Relaxed structures: F-43m AlAs(110) on P63mc GaN(11-20)

4 cells of AlAs(110) on 3 of GaN(11-20), with [001] along [1-100]; the film is strained by −2.7% and −3.0% in the plane and +1.8% along its normal. The learned potential PET-MAD placed the film on the substrate, for up to three pairs of terminations. DFT then relaxed up to 6 Å on each side of the interface, with the rest of the substrate held and the rest of the film rigid, and the same atoms of each slab alone.

The strained slab of F-43m AlAs(110) alone (36 Al and 36 As atoms), relaxed in r2SCAN+rVV10:
72
Lattice="0 5.512 0 -15.5482 0 0 0 0 30.24" pbc="T T F"
As -13.362 4.495 6.703
As -9.475 4.496 6.704
As -5.587 4.496 6.703
As -1.701 4.495 6.703
Al -15.305 0.171 7.407
Al -11.418 0.172 7.407
Al -7.531 0.172 7.407
Al -3.644 0.172 7.407
Al -13.361 3.377 8.895
Al -9.474 3.378 8.895
Al -5.587 3.378 8.895
Al -1.7 3.377 8.895
As -15.305 1.942 9.03
As -11.418 1.943 9.03
As -7.53 1.943 9.03
As -3.644 1.943 9.03
As -13.361 4.662 11.009
As -9.474 4.663 11.009
As -5.587 4.663 11.009
As -1.7 4.662 11.009
Al -15.305 0.585 11.064
Al -11.418 0.585 11.064
Al -7.53 0.585 11.064
Al -3.643 0.585 11.064
As -15.305 1.937 13.079
As -11.417 1.937 13.079
As -7.53 1.937 13.079
As -3.643 1.937 13.079
Al -13.361 3.357 13.079
Al -9.474 3.357 13.079
Al -5.587 3.357 13.079
Al -1.7 3.357 13.079
Al -15.305 0.602 15.12
Al -11.418 0.602 15.12
Al -7.53 0.602 15.12
Al -3.643 0.602 15.12
As -13.361 4.693 15.119
As -9.474 4.693 15.119
As -5.587 4.693 15.119
As -1.7 4.693 15.119
As -15.305 1.937 17.16
As -11.417 1.937 17.16
As -7.53 1.937 17.16
As -3.643 1.937 17.16
Al -13.361 3.357 17.16
Al -9.474 3.357 17.16
Al -5.587 3.357 17.16
Al -1.7 3.357 17.16
Al -15.304 0.581 19.17
Al -11.417 0.581 19.17
Al -7.53 0.581 19.17
Al -3.643 0.581 19.17
As -13.361 4.662 19.223
As -9.474 4.662 19.223
As -5.587 4.662 19.223
As -1.7 4.662 19.223
As -15.306 1.938 21.198
As -11.419 1.938 21.198
As -7.532 1.938 21.198
As -3.645 1.938 21.198
Al -13.361 3.373 21.341
Al -9.474 3.373 21.341
Al -5.587 3.373 21.341
Al -1.7 3.373 21.341
Al -15.308 0.154 22.812
Al -11.421 0.154 22.812
Al -7.534 0.154 22.812
Al -3.647 0.154 22.812
As -13.365 4.489 23.525
As -9.478 4.489 23.525
As -5.591 4.489 23.525
As -1.704 4.489 23.525
